Relaxed structures: amorphous Hf36Al32La32 oxide

A learned potential made each cell by melting and quenching, and DFT then relaxed it at 0 K.

A cell of the glass, with its volume free (Al12Hf13La12O62), relaxed in r2SCAN+rVV10:
99
Lattice="11.0906 0 0 0 11.0906 0 0 0 11.0906" pbc="T T T"
Hf 8.024 2.141 0.138
Al 1.446 7.75 0.2
O 1.459 1.398 0.298
O 5.494 6.404 0.488
Hf 10.678 5.605 0.743
O 5.019 1.531 0.823
O 6.893 3.823 0.822
Hf 2.009 10.557 0.792
O 7.804 0.092 0.86
La 7.465 7.638 1.187
O 2.714 8.573 1.315
O 0.09 10.426 1.466
O 5.694 9.095 1.551
O 0.476 7.223 1.678
La 0.204 2.508 1.888
O 9.508 4.345 1.862
O 2.952 2.703 1.981
O 3.371 10.894 2.273
O 8.304 2.095 2.387
O 0.91 4.726 2.515
La 3.308 4.989 2.476
Al 7.724 0.412 2.578
Hf 7.72 4.088 2.662
Hf 4.117 8.926 2.714
Hf 4.493 1.56 2.883
O 9.274 7.904 2.999
O 7.408 6.02 3.073
Al 10.707 10.453 3.16
O 6.137 0.416 3.328
O 5.529 3.417 3.342
O 4.23 6.972 3.414
Al 11.02 7.63 3.356
O 9.017 10.759 3.456
O 0.391 0.901 3.672
O 0.623 9.173 3.794
Al 8.042 7.348 4.142
Al 0.802 4.852 4.318
O 6.549 8.225 4.458
O 2.465 4.372 4.645
O 0.251 6.469 4.63
O 3.93 9.418 4.629
O 3.626 1.254 4.668
O 7.902 3.706 4.743
Al 5.252 7.058 4.854
Al 6.107 3.731 5.011
La 9.58 1.49 5.092
O 10.654 3.833 5.107
La 1.962 10.664 5.209
O 5.689 5.394 5.424
O 8.727 6.771 5.604
La 5.802 10.616 5.609
Hf 9.172 4.97 6
O 10.751 10.679 6.006
O 7.665 0.631 6.071
O 5.533 2.578 6.163
La 3.149 2.895 6.374
O 4.867 7.396 6.553
O 1.814 1.118 7.231
O 7.559 4.541 7.203
O 9.603 1.598 7.549
Hf 5.762 5.721 7.546
O 3.937 10.624 7.454
Al 10.065 10.926 7.555
La 7.258 2.198 7.769
O 4.251 4.428 7.779
O 9.948 5.323 7.844
O 2.165 8.886 7.77
O 1.606 5.518 7.999
La 0.321 7.31 7.951
Hf 4.296 8.676 7.983
O 6.205 9.482 7.979
O 9.206 9.505 8.216
O 7.407 6.971 8.341
Al 7.656 8.703 8.592
Hf 2.176 10.785 8.602
O 0.122 0.026 8.92
O 4.423 6.624 8.966
La 0.023 2.57 9.213
Hf 2.96 4.98 9.249
Hf 8.388 5.295 9.178
O 2.521 2.981 9.28
O 6.399 4.76 9.386
O 8.737 3.372 9.679
O 6.927 1.308 9.801
O 4.285 8.872 10.006
O 3.29 0.265 10.247
O 0.121 7.02 10.249
O 7.703 8.971 10.352
O 1.335 9.362 10.399
Al 4.263 7.261 10.645
La 9.827 10.226 10.668
La 5.737 10.607 10.739
O 0.506 4.157 10.924
O 2.684 6.483 10.867
O 4.102 4.174 11.017
Al 5.75 4.749 10.985
O 8.818 6.075 10.976
O 9.917 1.53 11.051
Hf 3.313 2.247 11.072

A cell of the glass, with its volume free (Al12Hf14La12O64), relaxed in r2SCAN+rVV10:
102
Lattice="11.2176 0 0 0 11.2176 0 0 0 11.2176" pbc="T T T"
O 5.866 1.678 0.016
O 8.197 3.251 0.21
La 1.136 5.697 0.573
O 9.834 9.665 0.645
O 3.147 2.138 0.653
O 2.927 8.304 0.727
Al 9.194 4.562 0.916
Al 4.406 9.142 1.009
Hf 7.75 9.468 1.041
La 0.922 9.508 1.135
Hf 7.53 1.637 1.343
O 4.677 5.57 1.439
O 4.11 10.773 1.65
O 0.841 1.755 1.832
O 5.883 8.684 1.756
O 10.59 4.18 1.992
O 8.23 5.352 2.136
O 0.71 7.422 2.139
O 7.342 11.007 2.238
Al 2.465 2.402 2.273
O 2.315 4.146 2.332
O 8.352 8.239 2.453
O 9.178 1.777 2.553
O 6.331 2.434 2.706
Al 10.726 2.562 2.692
La 6.482 6.602 2.666
Al 3.683 5.111 2.761
La 5.47 11.176 3.602
O 3.144 1.672 3.697
O 3.02 6.431 3.708
O 4.926 4.535 3.867
Hf 1.225 7.299 4.057
La 9.677 5.234 4.174
O 10.292 10.29 4.17
Al 6.125 3.298 4.323
Hf 8.918 8.785 4.305
O 10.408 7.453 4.366
O 10.69 2.885 4.474
O 7.782 3.94 4.738
La 8.657 1.489 4.983
O 7.667 7.027 4.952
O 7.092 9.74 4.969
O 3.769 10.554 5.047
Al 2.775 0.783 5.14
O 6.195 1.645 5.129
O 1.62 8.943 5.092
O 4.785 7.821 5.375
O 1.015 5.94 5.522
O 1.091 0.576 5.592
La 3.888 5.527 5.867
Hf 11.201 10.108 5.943
O 5.678 4.085 6.232
Hf 6.551 8.181 6.209
Hf 3.391 9.053 6.307
O 9.349 9.208 6.316
La 0.617 2.735 6.607
O 3.339 1.438 6.674
O 9.573 5.175 6.662
O 9.853 0.404 6.81
Hf 7.586 4.73 6.771
O 2.445 4.125 7.065
Al 1.064 6.772 7.075
O 7.846 2.757 7.171
O 2.779 7.271 7.212
La 5.517 2.066 7.39
O 0.303 8.343 7.423
O 6.544 6.487 7.481
Al 8.729 10.304 7.578
O 4.976 9.128 7.692
O 2.403 10.159 7.729
O 7.468 8.92 7.933
O 7.358 0.221 8.146
Al 2.89 0.564 8.174
O 10.538 3.211 8.487
O 0.786 5.755 8.477
O 8.032 4.84 8.84
Hf 10.107 5.165 8.772
O 1.92 1.879 8.871
O 4.501 0.455 8.996
O 9.478 7.186 9.035
Al 10.706 8.442 8.988
O 9.806 9.988 9.021
O 4.469 3.552 9.127
Hf 2.586 4.193 9.054
Hf 6.128 10.072 9.057
La 8.669 2.171 9.241
Hf 7.494 7.03 9.255
La 2.915 8.19 9.561
O 3.025 5.869 10.051
O 0.686 8.331 10.282
O 7.206 8.832 10.363
O 10.578 1.047 10.52
O 1.345 3.72 10.595
O 4.757 9.736 10.584
Al 9.653 10.801 10.577
Hf 1.195 1.729 10.824
O 10.139 5.255 10.822
O 6.715 6.217 10.827
O 2.155 11.145 10.767
O 8.041 0.177 10.944
La 5.589 4.269 11.047
Hf 4.179 0.597 11.124

A cell of the glass, with its volume free (Al12Hf13La12O62), relaxed in r2SCAN+rVV10:
99
Lattice="11.093 0 0 0 11.093 0 0 0 11.093" pbc="T T T"
O 9.804 6.195 0.41
La 5.736 0.861 0.515
La 8.951 9.98 0.49
La 2.023 1.474 0.57
O 0.149 8.46 0.717
O 1.793 5.786 0.816
Al 3.104 7.054 0.83
O 7.444 4.96 0.964
O 4.593 6.187 0.974
O 1.798 10.325 1.115
O 3.559 3.481 1.265
Hf 5.342 4.432 1.256
O 7.86 7.937 1.47
O 9.507 3.529 1.757
O 3.88 0.89 1.892
O 7.002 10.47 1.867
O 0.921 2.862 2.102
O 7.026 2.273 2.17
Al 1.388 9.025 2.25
Hf 2.136 4.404 2.3
Al 7.842 3.862 2.423
O 2.7 7.762 2.394
O 9.341 0.522 2.796
La 9.785 6.688 2.817
O 4.738 9.427 2.76
Hf 6.608 8.609 2.997
Al 10.607 3.491 3.146
O 6.241 4.619 3.146
O 0.044 8.431 3.273
Hf 7.353 0.659 3.413
O 0.431 5.029 3.473
Hf 3.902 0.013 3.644
O 2.149 9.887 3.71
O 3.225 4.245 3.936
Al 3.709 8.343 3.936
O 8.877 4.169 3.965
O 7.846 7.193 4.013
O 5.226 7.302 3.981
O 5.548 1.066 4.324
Al 9.962 0.797 4.39
O 7.37 9.86 4.374
O 10.825 2.36 4.571
Hf 6.431 5.898 4.851
O 2.884 1.233 4.961
O 8.362 1.473 5.095
Hf 0.773 9.029 5.113
O 10.379 10.41 5.144
O 2.465 7.745 5.2
O 4.34 9.638 5.205
Al 8.318 3.257 5.378
La 4.669 3.003 5.514
La 2.224 5.551 5.508
O 6.803 3.962 5.711
O 4.756 5.455 6.024
O 10.636 7.628 5.976
La 8.614 9.079 6.18
Al 10.887 2.859 6.294
O 7.459 6.586 6.621
Hf 2.342 0.78 6.734
O 1.603 9.987 6.697
O 9.283 3.336 6.825
O 0.6 4.302 6.774
Al 5.007 9.719 6.764
O 0.434 1.43 7.052
O 2.843 2.72 7.273
O 6.665 9.995 7.381
La 9.947 5.957 7.591
O 4.095 11.066 7.593
O 9.358 10.869 7.734
O 2.297 5.9 7.829
O 4.799 8.36 7.877
La 7.504 1.159 8.011
O 5.686 2.876 7.998
La 5.943 5.508 8.09
La 2.394 8.134 8.057
Hf 1.834 4.01 8.578
Hf 10.702 0.759 8.855
O 0.124 7.675 8.918
O 8.283 5.4 9.278
Hf 6.322 9.049 9.291
Al 3.729 10.902 9.327
Al 4.671 2.921 9.432
O 2.046 10.46 9.38
O 9.165 1.81 9.482
O 3.567 4.247 9.482
O 0.184 5.007 9.494
O 0.849 2.38 9.628
O 6.086 7.072 9.893
O 8.247 8.441 9.889
O 3.918 1.412 9.985
O 7.187 10.894 9.994
O 4.79 9.906 10.254
O 10.869 10.713 10.464
La 9.56 3.777 10.596
Hf 0.438 6.741 10.63
O 2.323 7.964 10.566
Al 1.187 9.58 10.737
O 5.825 3.21 10.754
Hf 7.816 6.668 10.865

A cell of the glass, with its volume free (Al12Hf14La12O64), relaxed in r2SCAN+rVV10:
102
Lattice="11.0364 0 0 0 11.0364 0 0 0 11.0364" pbc="T T T"
O 4.466 4.197 0.074
Al 3.828 2.438 0.151
Hf 0.867 3.795 0.341
O 2.671 8.437 0.271
O 3.169 0.655 0.422
O 8.579 6.628 0.645
O 5.504 9.759 0.866
Al 4.463 7.777 1.082
O 7.633 3.642 1.178
Hf 1.393 7.01 1.185
O 11.029 8.567 1.16
O 7.691 0.731 1.349
O 2.379 3.04 1.379
La 8.576 9.495 1.472
Hf 9.242 4.922 1.552
O 5.802 6.654 1.617
O 4.842 2.312 1.731
O 10.304 2.977 1.728
O 0.21 5.435 1.696
O 3.209 6.651 1.958
O 1.505 10.614 2.146
Hf 6.735 2.217 2.316
La 4.063 4.526 2.527
O 4.25 8.751 2.749
Al 5.563 9.901 2.673
La 3.024 1.152 2.853
O 9.918 10.967 2.971
O 7.04 9.114 3.161
Hf 0.336 9.437 3.206
O 1.431 7.65 3.316
O 8.696 5.443 3.397
O 5.483 0.46 3.491
Hf 10.18 2.056 3.562
O 6.154 3.903 3.552
Al 3.278 7.518 3.601
La 6.732 6.655 3.726
O 9.708 8.379 3.657
O 8.184 2.315 3.842
O 1.12 1.779 4.006
O 4.402 6.269 4.277
O 3.002 3.626 4.378
O 10.782 3.847 4.495
La 10.397 6.262 4.804
Al 1.397 3.503 5.122
La 8.374 9.824 5.068
O 3.196 8.315 5.175
O 0.911 10.079 5.153
O 3.094 0.491 5.282
Hf 7.085 3.383 5.283
Al 1.224 0.811 5.495
O 10.271 1.084 5.525
Hf 5.084 0.682 5.607
O 8.095 7.591 5.69
O 5.671 9.763 5.735
O 7.203 1.137 5.992
O 5.302 2.793 5.997
O 6.68 5.286 5.976
Al 1.785 8.852 6.048
O 1.565 5.081 6.064
La 4.128 4.997 6.278
Al 4.49 8.646 6.307
O 0.693 7.606 6.408
O 1.435 2.295 6.548
O 8.467 3.371 6.821
Hf 8.981 1.303 7.031
O 5.213 7.343 7.178
O 9.261 10.304 7.213
Hf 7.17 6.897 7.28
O 3.01 9.145 7.405
O 9.979 5.977 7.509
O 4.597 0.611 7.556
Hf 0.991 6.062 7.727
Al 3.312 10.739 8.197
O 10.115 2.196 8.441
La 5.977 2.386 8.435
O 2.943 6.049 8.385
Hf 9.354 4.254 8.511
O 1.744 0.326 8.563
Hf 1.14 2.286 8.589
O 0.538 4.271 8.637
O 4.932 4.503 8.591
O 7.755 8.459 8.562
Al 8.418 10.077 8.742
O 7.819 0.689 8.808
O 7.915 5.84 8.828
O 1.017 7.639 9.289
Hf 3.123 7.905 9.387
O 7.766 3.379 9.509
O 3.95 9.863 9.576
O 2.704 3.091 9.694
Al 3.477 4.803 9.711
La 9.627 7.418 9.773
O 9.412 9.894 10.225
O 5.177 1.435 10.318
O 4.598 7.056 10.386
O 0.458 1.882 10.571
O 9.936 4.46 10.563
La 6.446 5.377 10.661
La 8.971 1.863 10.752
O 2.018 5.471 10.84
La 1.164 10.499 10.944
Al 4.641 10.882 10.854

A cell of the glass, with its volume free (Al12Hf13La12O62), relaxed in r2SCAN+rVV10:
99
Lattice="11.0113 0 0 0 11.0113 0 0 0 11.0113" pbc="T T T"
O 6.164 10.028 0.067
Hf 8.308 9.469 0.238
Al 6.384 0.752 0.256
O 2.974 4.898 0.305
O 0.62 5.315 0.31
Hf 9.809 6.177 0.557
Al 4.191 3.557 0.652
O 10.212 10.496 0.683
O 0.639 1.91 0.765
O 5.589 4.631 0.796
O 7.949 0.404 1.007
Hf 9.579 1.581 1.24
O 8.174 5.299 1.183
O 5.566 1.93 1.296
Hf 6.418 6.413 1.325
O 4.881 7.762 1.418
Al 1.747 4.627 1.591
O 7.717 8.115 1.656
O 2.852 3.072 1.984
Al 0.133 10.344 2.174
Al 1.129 2.101 2.439
La 2.874 7.901 2.53
O 1.821 10.158 2.47
O 10.405 6.578 2.577
O 8.39 2.609 2.657
O 0.432 3.736 2.694
O 10.74 0.926 2.879
O 1.998 5.741 2.952
Hf 6.307 2.199 3.153
La 6.423 9.131 3.331
O 10.226 9.4 3.307
O 4.923 3.862 3.455
O 6.661 5.939 3.585
O 4.229 9.658 3.574
Al 3.476 2.811 3.738
O 7.016 0.423 3.814
Al 9.952 7.78 3.754
O 1.994 1.656 3.914
Hf 0.357 5.3 4.046
O 4.56 1.426 4.055
O 4.328 6.984 4.159
Al 8.841 3.158 4.3
Al 5.085 5.426 4.256
Hf 2.765 10.74 4.305
O 9.294 4.857 4.406
O 8.427 7.768 4.596
Al 7.999 6.062 4.72
O 7.18 3.044 5.026
O 10.985 7.069 5.049
O 2.014 8.95 5.038
O 2.73 3.626 5.109
La 9.899 10.892 5.142
O 10.075 2.255 5.158
O 6.316 9.242 5.696
O 0.706 4.565 5.949
O 1.098 0.392 5.986
La 5.964 0.584 5.958
Hf 1.004 2.47 5.972
O 4.908 5.069 6.027
O 3.784 10.705 6.104
La 4.253 8.219 6.153
O 7.76 5.773 6.447
O 2.517 6.548 6.45
Hf 1.018 7.995 6.586
O 8.183 0.041 6.718
Hf 2.961 4.699 6.772
Hf 6.583 4.041 6.882
O 10.376 9.12 6.932
La 7.94 8.649 7.249
O 2.493 2.26 7.385
O 5.397 2.441 7.406
Hf 2.467 0.139 7.634
La 10.014 4.948 7.647
O 10.897 2.709 7.751
O 8.171 3.365 7.907
O 2.27 9.136 7.858
O 5.785 8.015 8.098
La 9.084 1.254 8.516
O 0.612 7.028 8.494
O 1.992 4.684 8.559
O 5.973 4.894 8.59
O 4.13 0.201 8.854
O 0.966 0.384 9.013
Al 4.921 1.8 8.996
Al 5.622 6.517 9.025
O 3.898 6.715 9.302
O 8.662 9.863 9.309
La 0.251 9.217 9.574
O 6.541 1.581 9.732
La 1.434 2.644 9.691
O 9.328 5.374 9.744
Hf 2.065 6.222 9.922
O 3.918 2.663 10.147
La 4.343 8.946 10.159
La 7.456 4.023 10.301
O 6.615 6.892 10.403
O 9.295 2.459 10.526
O 9.775 8.025 10.948
O 2.103 8.088 10.851

A cell of the glass, with its volume free (Al12Hf14La12O64), relaxed in r2SCAN+rVV10:
102
Lattice="11.1049 0 0 0 11.1049 0 0 0 11.1049" pbc="T T T"
O 4.851 1.575 0.048
O 7.624 3.772 0.014
O 5.861 8.737 0.048
O 3.996 3.975 0.258
O 8.392 10.337 0.286
La 5.369 6.109 0.5
La 3.775 10.46 0.615
Hf 10.3 10.786 0.758
Al 2.259 4.66 0.911
O 9.566 1.651 1.108
O 3.129 6.313 1.139
Al 7.123 9.379 1.125
O 10.949 8.904 1.199
O 1.329 0.165 1.455
Al 4.32 2.67 1.516
O 2.375 8.784 1.705
O 6.198 10.81 1.68
Al 7.441 3.985 1.759
O 0.73 5.284 1.812
La 9.803 6.82 1.783
O 7.408 5.714 1.932
O 2.503 3.141 1.998
O 7.871 8.184 2.091
O 5.932 3.098 2.22
O 3.815 1.166 2.49
O 5.352 7.388 2.523
Al 1.959 1.415 2.555
Hf 0.795 9.547 2.93
O 10.196 10.875 2.895
O 8.554 3.481 3.006
Hf 3.458 7.666 2.99
Hf 9.57 1.727 3.159
Al 6.934 6.936 3.206
O 0.484 2.104 3.345
Hf 5.445 0.157 3.494
O 4.119 9.829 3.54
O 2.963 5.903 3.814
O 7.671 1.06 3.902
La 1.085 4.415 3.944
O 10.605 8.195 3.92
O 1.657 11.071 4.145
O 2.006 8.494 4.258
O 6.256 5.61 4.439
O 7.965 7.535 4.545
O 6.545 9.92 4.677
La 6.721 3.172 4.821
O 5.043 1.291 5.12
Al 9.304 8.53 5.071
O 4.424 7.857 5.186
O 9.99 2.295 5.307
O 4.478 3.736 5.274
Al 7.793 11.034 5.253
Hf 4.299 5.729 5.372
Hf 3.033 9.909 5.441
Hf 0.665 1.203 5.516
O 10.484 5.087 5.502
O 1.82 2.798 5.564
O 9.246 10.191 5.591
Al 5.714 8.874 5.835
La 0.842 7.252 6.01
Hf 3.638 2.27 6.357
O 2.459 5.587 6.436
La 7.755 6.217 6.45
O 2.515 0.538 6.456
Al 9.972 3.695 6.481
O 9.658 7.735 6.682
O 4.756 10.112 6.696
O 7.281 0.621 6.76
O 1.994 9.044 6.835
O 8.172 3.8 6.859
O 5.449 5.734 6.997
O 6.673 8.303 7.144
O 11.042 0.591 7.249
Al 5.766 0.23 7.566
O 3.153 3.468 7.94
O 11.087 3.67 7.92
O 4.712 1.533 8.045
La 9.191 10.737 8.228
Hf 1.74 4.908 8.279
O 0.641 6.567 8.335
Al 4.902 5.55 8.597
La 1.628 10.636 8.602
O 8.63 5.651 8.732
Hf 9.924 7.337 8.921
Hf 7.712 3.921 9.021
O 10.963 9.07 8.983
O 5.69 3.987 9.091
O 6.408 10.688 9.09
O 8.574 2.116 9.231
O 3.316 5.931 9.195
Hf 6.439 8.625 9.171
O 8.335 8.566 9.292
O 5.926 6.687 9.456
Hf 3.88 2.661 9.672
O 2.285 1.546 9.908
O 10.769 0.364 10.049
O 2.912 9.304 10.037
La 10.998 2.609 10.104
O 1.525 4.355 10.35
O 10.401 6.769 10.748
La 1.643 7.52 10.693
La 7.216 1.259 11.058
